Relaxed crystal structures

Cu64O (Amm2), relaxed in r2SCAN:
{"group": "Amm2", "cell": {"a": 10.203, "b": 10.192, "c": 14.343}, "sites": [["Cu", "4c", 0.1265, 0, 0], ["Cu", "4c", 0.1251, 0, 0.2524], ["Cu", "4c", 0.1268, 0, 0.4993], ["Cu", "4c", 0.1487, 0, 0.7637], ["Cu", "4c", 0.375, 0, 0.2515], ["Cu", "4c", 0.3755, 0, 0.5022], ["Cu", "4c", 0.3761, 0, 0.0039], ["Cu", "4c", 0.3807, 0, 0.7526], ["Cu", "4d", 0, 0.1196, 0.1258], ["Cu", "4d", 0, 0.1254, 0.3771], ["Cu", "4d", 0, 0.1258, 0.8779], ["Cu", "4d", 0, 0.1479, 0.6149], ["Cu", "4e", 0.5, 0.1253, 0.1279], ["Cu", "4e", 0.5, 0.1247, 0.3767], ["Cu", "4e", 0.5, 0.1249, 0.6271], ["Cu", "4e", 0.5, 0.1257, 0.8786], ["Cu", "8f", 0.1269, 0.2468, 0.2529], ["Cu", "8f", 0.129, 0.2472, 0.9986], ["Cu", "8f", 0.2495, 0.1248, 0.1268], ["Cu", "8f", 0.252, 0.1242, 0.3766], ["Cu", "8f", 0.2529, 0.1264, 0.6264], ["Cu", "8f", 0.2559, 0.1278, 0.8796], ["Cu", "8f", 0.3756, 0.2499, 0.7518], ["Cu", "8f", 0.3767, 0.2493, 0.503], ["O", "2a", 0, 0, 0.6899]]}

Cu4Te3 (Pmmn), relaxed in r2SCAN:
{"group": "Pmmn", "origin": 1, "cell": {"a": 11.78, "b": 3.952, "c": 6.242}, "sites": [["Cu", "2a", 0, 0, 0.2768], ["Cu", "2b", 0, 0.5, -0.0112], ["Cu", "4f", 0.1647, 0, -0.0046], ["Te", "2a", 0, 0, 0.7169], ["Te", "4f", 0.3312, 0, 0.7236]]}

Cu24OTe16 (Pmm2), relaxed in r2SCAN:
{"group": "Pmm2", "cell": {"a": 11.284, "b": 11.673, "c": 5.955}, "sites": [["Cu", "4i", 0.1209, 0.1115, 0.0178], ["Cu", "4i", 0.3761, 0.116, 0.0252], ["Cu", "4i", 0.1274, 0.3868, 0.028], ["Cu", "4i", 0.3746, 0.384, 0.03], ["Cu", "4i", 0.2471, 0.2468, 0.2884], ["Cu", "2g", 0, 0.2515, 0.7651], ["Cu", "2h", 0.5, 0.2507, 0.7666], ["Te", "4i", 0.2475, 0.2477, 0.7523], ["Te", "2g", 0, 0.2625, 0.3151], ["Te", "2h", 0.5, 0.2508, 0.3096], ["Te", "2e", 0.26, 0, 0.3194], ["Te", "2f", 0.2519, 0.5, 0.3206], ["Te", "1a", 0, 0, 0.6693], ["Te", "1b", 0, 0.5, 0.74], ["Te", "1c", 0.5, 0, 0.7335], ["Te", "1d", 0.5, 0.5, 0.7409], ["O", "1a", 0, 0, 0.1453]]}

Cu12OTe8 (F-43m), relaxed in r2SCAN:
{"group": "F-43m", "cell": {"a": 12.23}, "sites": [["Cu", "16e", 0.4069, 0.4069, 0.4069], ["Cu", "16e", 0.1288, 0.1288, 0.1288], ["Cu", "16e", 0.8708, 0.8708, 0.8708], ["Te", "4c", 0.25, 0.25, 0.25], ["Te", "4d", 0.75, 0.75, 0.75], ["Te", "24f", 0.2388, 0, 0], ["O", "4b", 0.5, 0.5, 0.5]]}

Cu32OTe24 (Cm), relaxed in r2SCAN:
{"group": "Cm", "cell": {"a": 11.469, "b": 11.315, "c": 17.917, "beta": 89.59}, "sites": [["Cu", "4b", 0.1174, 0.1232, 0.0003], ["Cu", "4b", 0.3855, 0.1228, -0.0004], ["Cu", "4b", 0.621, 0.1244, 0], ["Cu", "4b", 0.8821, 0.124, 0.0002], ["Cu", "4b", 0.2515, 0.2483, 0.0916], ["Cu", "2a", 0.2522, 0, 0.9109], ["Cu", "2a", 0.7526, 0, 0.9095], ["Te", "2a", 0.2508, 0, 0.0936], ["Te", "2a", 0.75, 0, 0.0946], ["Te", "4b", 0.0003, 0.2504, 0.0957], ["Te", "2a", 0.0005, 0, 0.9031], ["Te", "2a", 0.5052, 0, 0.9026], ["Te", "4b", 0.2524, 0.2479, 0.9057], ["Cu", "4b", 0.1195, 0.1234, 0.3321], ["Cu", "4b", 0.3941, 0.1547, 0.3261], ["Cu", "4b", 0.6189, 0.1195, 0.3372], ["Cu", "4b", 0.8811, 0.1183, 0.3339], ["Cu", "4b", 0.253, 0.2523, 0.4241], ["Te", "2a", 0.2576, 0, 0.4169], ["Te", "2a", 0.7501, 0, 0.4292], ["Te", "4b", 0.0051, 0.2425, 0.4323], ["Te", "2a", 0.0023, 0, 0.2383], ["Te", "2a", 0.4921, 0, 0.2451], ["Te", "4b", 0.2456, 0.2563, 0.2422], ["Cu", "4b", 0.1214, 0.1283, 0.6654], ["Cu", "4b", 0.3833, 0.1267, 0.6671], ["Cu", "4b", 0.618, 0.1226, 0.6665], ["Cu", "4b", 0.8923, 0.1238, 0.6662], ["Cu", "4b", 0.2512, 0.2516, 0.7544], ["Te", "2a", 0.2508, 0, 0.7582], ["Te", "2a", 0.7566, 0, 0.7568], ["Te", "4b", 0.0032, 0.2505, 0.7638], ["Te", "2a", 1.0163, 0, 0.5681], ["Te", "2a", 0.4988, 0, 0.5741], ["Te", "4b", 0.2572, 0.258, 0.5772], ["O", "2a", 0.1962, 0, 0.5175]]}

Cu22OTe16 (Cm), relaxed in r2SCAN:
{"group": "Cm", "cell": {"a": 11.933, "b": 11.22, "c": 11.868, "beta": 90.34}, "sites": [["Cu", "4b", 0.117, 0.1382, 0.017], ["Cu", "4b", 0.374, 0.1257, 0.0036], ["Cu", "4b", 0.6016, 0.1237, 0.008], ["Cu", "4b", 0.8804, 0.1206, 0.0005], ["Cu", "4b", 0.2578, 0.2564, 0.1373], ["Cu", "2a", 0.277, 0, 0.8425], ["Cu", "2a", 0.7224, 0, 0.8608], ["Te", "2a", 0.2483, 0, 0.1514], ["Te", "2a", 0.7383, 0, 0.1443], ["Te", "4b", -0.0108, 0.2478, 0.1494], ["Te", "2a", 0.9688, 0, 0.8437], ["Te", "2a", 0.4881, 0, 0.8562], ["Te", "4b", 0.2403, 0.2617, 0.8683], ["Cu", "4b", 0.1022, 0.1232, 0.4978], ["Cu", "4b", 0.3866, 0.1238, 0.498], ["Cu", "4b", 0.6133, 0.1312, 0.5012], ["Cu", "4b", 0.8754, 0.129, 0.5024], ["Cu", "2a", 0.2437, 0, 0.3766], ["Cu", "2a", 0.7425, 0, 0.3733], ["Te", "2a", 0.247, 0, 0.6236], ["Te", "2a", 0.744, 0, 0.6344], ["Te", "4b", -0.0042, 0.2498, 0.6418], ["Te", "2a", -0.0174, 0, 0.3559], ["Te", "2a", 0.5049, 0, 0.3567], ["Te", "4b", 0.2444, 0.2441, 0.3653], ["O", "2a", 0.1269, 0, 0.9086]]}

Cu26OTe20 (Pm), relaxed in r2SCAN:
{"group": "Pm", "cell": {"a": 5.747, "b": 5.63, "c": 30.017, "beta": 90.06}, "sites": [["Cu", "2c", 0.236, 0.2484, 0], ["Cu", "2c", 0.7655, 0.2483, 0], ["Cu", "1b", 0.5002, 0.5, 0.0552], ["Cu", "1a", 0.5009, 0, 0.947], ["Te", "1a", 0.501, 0, 0.0561], ["Te", "1b", 0.0005, 0.5, 0.0574], ["Te", "1a", 0.0003, 0, 0.9421], ["Te", "1b", 0.5008, 0.5, 0.9433], ["Cu", "2c", 0.2439, 0.2453, 0.1993], ["Cu", "2c", 0.7586, 0.2454, 0.1994], ["Cu", "1b", 0.5004, 0.5, 0.2539], ["Te", "1a", 0.5015, 0, 0.2557], ["Te", "1b", 0.0021, 0.5, 0.2561], ["Te", "1a", 0.0011, 0, 0.144], ["Te", "1b", 0.501, 0.5, 0.1449], ["Cu", "2c", 0.2377, 0.254, 0.398], ["Cu", "2c", 0.7573, 0.2427, 0.3991], ["Cu", "1b", 0.506, 0.5, 0.4522], ["Te", "1a", 0.4922, 0, 0.4543], ["Te", "1b", -0.0001, 0.5, 0.457], ["Te", "1a", -0.0007, 0, 0.3433], ["Te", "1b", 0.5047, 0.5, 0.3443], ["Cu", "2c", 0.2603, 0.2577, 0.6022], ["Cu", "2c", 0.7392, 0.2418, 0.5999], ["Cu", "1b", 0.5173, 0.5, 0.6588], ["Te", "1a", 0.504, 0, 0.6607], ["Te", "1b", 0.0004, 0.5, 0.6539], ["Te", "1a", 0.9082, 0, 0.5358], ["Te", "1b", 0.5069, 0.5, 0.5431], ["Cu", "2c", 0.2348, 0.2481, 0.8005], ["Cu", "2c", 0.7666, 0.2482, 0.8006], ["Cu", "1b", 0.5007, 0.5, 0.8528], ["Te", "1a", 0.5005, 0, 0.8558], ["Te", "1b", 0.0015, 0.5, 0.8584], ["Te", "1a", -0.0002, 0, 0.7445], ["Te", "1b", 0.5008, 0.5, 0.7474], ["O", "1a", 0.2294, 0, 0.5576]]}

Cu21OTe16 (Pm), relaxed in r2SCAN:
{"group": "Pm", "cell": {"a": 5.821, "b": 5.607, "c": 23.879, "beta": 90.1}, "sites": [["Cu", "2c", 0.236, 0.2478, 0], ["Cu", "2c", 0.7717, 0.2478, 0.0002], ["Cu", "1b", 0.5046, 0.5, 0.0678], ["Cu", "1a", 0.5043, 0, 0.9342], ["Te", "1a", 0.5039, 0, 0.0699], ["Te", "1b", 0.0046, 0.5, 0.0721], ["Te", "1a", 0.0027, 0, 0.9274], ["Te", "1b", 0.5035, 0.5, 0.9296], ["Cu", "2c", 0.2389, 0.2554, 0.2483], ["Cu", "2c", 0.7646, 0.2435, 0.2493], ["Cu", "1b", 0.5133, 0.5, 0.3152], ["Te", "1a", 0.4974, 0, 0.318], ["Te", "1b", 0.0022, 0.5, 0.3221], ["Te", "1a", 0.004, 0, 0.1796], ["Te", "1b", 0.5079, 0.5, 0.1811], ["Cu", "2c", 0.2609, 0.2579, 0.5029], ["Cu", "2c", 0.7391, 0.2416, 0.5], ["Cu", "1b", 0.5204, 0.5, 0.5734], ["Te", "1a", 0.5035, 0, 0.5762], ["Te", "1b", -0.0002, 0.5, 0.5673], ["Te", "1a", 0.9086, 0, 0.4197], ["Te", "1b", 0.508, 0.5, 0.4292], ["Cu", "2c", 0.2326, 0.2496, 0.7508], ["Cu", "2c", 0.7713, 0.2487, 0.751], ["Cu", "1b", 0.502, 0.5, 0.8157], ["Te", "1a", 0.5017, 0, 0.8195], ["Te", "1b", 0.0025, 0.5, 0.8235], ["Te", "1a", 0.0012, 0, 0.6805], ["Te", "1b", 0.502, 0.5, 0.6848], ["O", "1a", 0.2265, 0, 0.4467]]}

Cu21OTe16 (Pm), relaxed in PBEsol:
{"group": "Pm", "cell": {"a": 5.73, "b": 5.522, "c": 23.362, "beta": 90.06}, "sites": [["Cu", "2c", 0.236, 0.247, 0], ["Cu", "2c", 0.7761, 0.2467, 0.0003], ["Cu", "1b", 0.5063, 0.5, 0.0667], ["Cu", "1a", 0.5067, 0, 0.9338], ["Te", "1a", 0.5056, 0, 0.0724], ["Te", "1b", 0.0067, 0.5, 0.0748], ["Te", "1a", 0.0051, 0, 0.9244], ["Te", "1b", 0.5062, 0.5, 0.9282], ["Cu", "2c", 0.2386, 0.2541, 0.2476], ["Cu", "2c", 0.769, 0.2428, 0.249], ["Cu", "1b", 0.5115, 0.5, 0.3152], ["Te", "1a", 0.4987, 0, 0.3195], ["Te", "1b", 0.005, 0.5, 0.3245], ["Te", "1a", 0.0059, 0, 0.1762], ["Te", "1b", 0.5112, 0.5, 0.1795], ["Cu", "2c", 0.2524, 0.2504, 0.5021], ["Cu", "2c", 0.756, 0.2409, 0.5001], ["Cu", "1b", 0.5185, 0.5, 0.5704], ["Te", "1a", 0.5112, 0, 0.5776], ["Te", "1b", 0.0079, 0.5, 0.5708], ["Te", "1a", 0.9113, 0, 0.4158], ["Te", "1b", 0.5132, 0.5, 0.4291], ["Cu", "2c", 0.2328, 0.2485, 0.7493], ["Cu", "2c", 0.7763, 0.2471, 0.7496], ["Cu", "1b", 0.5044, 0.5, 0.8143], ["Te", "1a", 0.5034, 0, 0.8196], ["Te", "1b", 0.0047, 0.5, 0.8251], ["Te", "1a", 0.0035, 0, 0.6759], ["Te", "1b", 0.5049, 0.5, 0.6825], ["O", "1a", 0.2416, 0, 0.4426]]}

Cu21OTe16 (Pm), relaxed in r2SCAN:
{"group": "Pm", "cell": {"a": 5.98, "b": 5.557, "c": 23.893, "beta": 89.39}, "sites": [["Cu", "2c", 0.232, 0.2478, 0], ["Cu", "2c", 0.7635, 0.248, -0.0001], ["Cu", "1b", 0.4947, 0.5, 0.0661], ["Te", "1a", 0.4952, 0, 0.0679], ["Te", "1b", -0.0059, 0.5, 0.071], ["Te", "1a", 0.0006, 0, 0.9305], ["Te", "1b", 0.4999, 0.5, 0.9337], ["Cu", "2c", 0.2142, 0.2597, 0.2462], ["Cu", "2c", 0.7664, 0.2503, 0.2447], ["Cu", "1b", 0.5064, 0.5, 0.3075], ["Te", "1a", 0.486, 0, 0.3111], ["Te", "1b", -0.0217, 0.5, 0.32], ["Te", "1a", -0.0018, 0, 0.176], ["Te", "1b", 0.4936, 0.5, 0.1804], ["Cu", "2c", 0.2807, 0.2722, 0.516], ["Cu", "2c", 0.7059, 0.2529, 0.494], ["Cu", "1b", 0.5211, 0.5, 0.5813], ["Cu", "1a", 0.4804, 0, 0.4191], ["Te", "1a", 0.5212, 0, 0.5808], ["Te", "1b", -0.0358, 0.5, 0.5635], ["Te", "1a", 0.92, 0, 0.4204], ["Te", "1b", 0.4542, 0.5, 0.4225], ["Cu", "2c", 0.2334, 0.2446, 0.7547], ["Cu", "2c", 0.7759, 0.2474, 0.7536], ["Cu", "1b", 0.4975, 0.5, 0.8204], ["Te", "1a", 0.5045, 0, 0.8213], ["Te", "1b", 0.0013, 0.5, 0.8259], ["Te", "1a", 0.0105, 0, 0.6829], ["Te", "1b", 0.5037, 0.5, 0.6902], ["O", "1a", 0.204, 0, 0.4653]]}

Cu21OTe16 (Pm), relaxed in r2SCAN:
{"group": "Pm", "cell": {"a": 22.391, "b": 5.757, "c": 6.122, "beta": 89.67}, "sites": [["Cu", "2c", 0.0625, 0.2693, 0], ["Cu", "2c", 0.1849, 0.2605, 0.0025], ["Cu", "2c", 0.3061, 0.2347, 0.0049], ["Cu", "2c", 0.4315, 0.2367, 0.0048], ["Cu", "2c", 0.5566, 0.2202, 0.0229], ["Cu", "2c", 0.6926, 0.2577, -0.0104], ["Cu", "2c", 0.8176, 0.2513, -0.002], ["Cu", "2c", 0.9397, 0.2628, -0.0004], ["Cu", "1a", 0.0028, 0, 0.2696], ["Cu", "1b", 0.369, 0.5, 0.2718], ["Cu", "1a", 0.7511, 0, 0.2685], ["Cu", "1a", 0.1231, 0, 0.7305], ["Cu", "1b", 0.4784, 0.5, 0.7021], ["Te", "1a", 0.0004, 0, 0.7234], ["Te", "1b", 0.1255, 0.5, 0.7148], ["Te", "1a", 0.2454, 0, 0.7242], ["Te", "1b", 0.3639, 0.5, 0.7236], ["Te", "1a", 0.4931, 0, 0.7237], ["Te", "1b", 0.6449, 0.5, 0.6895], ["Te", "1a", 0.7566, 0, 0.7202], ["Te", "1b", 0.8775, 0.5, 0.7253], ["Te", "1b", -0.0004, 0.5, 0.2871], ["Te", "1a", 0.1239, 0, 0.2799], ["Te", "1b", 0.2464, 0.5, 0.2785], ["Te", "1a", 0.3679, 0, 0.2867], ["Te", "1b", 0.4933, 0.5, 0.2787], ["Te", "1a", 0.6283, 0, 0.265], ["Te", "1b", 0.7554, 0.5, 0.2784], ["Te", "1a", 0.8788, 0, 0.2765], ["O", "1b", 0.5626, 0.5, 0.8201]]}

Cu21OTe16 (P1), relaxed in r2SCAN:
{"group": "P1", "cell": {"a": 15.964, "b": 7.998, "c": 6.201, "alpha": 90.07, "beta": 90.03, "gamma": 87.88}, "sites": [["Cu", "1a", 0.125, 0, 0], ["Cu", "1a", 0.1257, 0.5001, 0.0078], ["Cu", "1a", 0.3749, -0.0093, 0.0147], ["Cu", "1a", 0.3723, 0.4876, 0.0199], ["Cu", "1a", 0.6244, -0.0147, 0.007], ["Cu", "1a", 0.601, 0.4865, 0.0343], ["Cu", "1a", 0.8796, 0.0079, -0.0067], ["Cu", "1a", 0.8838, 0.5126, 0.0014], ["Cu", "1a", 0.0005, 0.2564, -0.0046], ["Cu", "1a", 0.0035, 0.7555, -0.0102], ["Cu", "1a", 0.2493, 0.2447, 0.0099], ["Cu", "1a", 0.2502, 0.7432, 0.0112], ["Cu", "1a", 0.4956, 0.2374, 0.0091], ["Cu", "1a", 0.4985, 0.7446, 0.0102], ["Cu", "1a", 0.7488, 0.1994, 0.0368], ["Cu", "1a", 0.7557, 0.7472, 0.0168], ["Cu", "1a", -0.0004, 0.0069, 0.2799], ["Cu", "1a", 0.005, 0.5104, 0.2825], ["Cu", "1a", 0.3712, 0.2404, 0.7279], ["Cu", "1a", 0.3661, 0.7323, 0.7292], ["Cu", "1a", 0.6193, 0.1975, 0.7], ["Te", "1a", 0.0025, 0.0071, 0.7219], ["Te", "1a", 0.006, 0.5039, 0.7218], ["Te", "1a", 0.2498, -0.0062, 0.7295], ["Te", "1a", 0.2448, 0.493, 0.7284], ["Te", "1a", 0.4987, 0.9853, 0.7223], ["Te", "1a", 0.4917, 0.4923, 0.7243], ["Te", "1a", 0.7535, -0.0217, 0.7292], ["Te", "1a", 0.771, 0.5349, 0.7108], ["Te", "1a", 0.1257, 0.248, 0.2825], ["Te", "1a", 0.1282, 0.7535, 0.282], ["Te", "1a", 0.3716, 0.2384, 0.2872], ["Te", "1a", 0.3736, 0.7412, 0.2851], ["Te", "1a", 0.62, 0.2314, 0.2854], ["Te", "1a", 0.6281, 0.7347, 0.2697], ["Te", "1a", 0.8726, 0.2612, 0.2744], ["Te", "1a", 0.8818, 0.7621, 0.286], ["O", "1a", 0.6919, 0.3739, 0.8289]]}
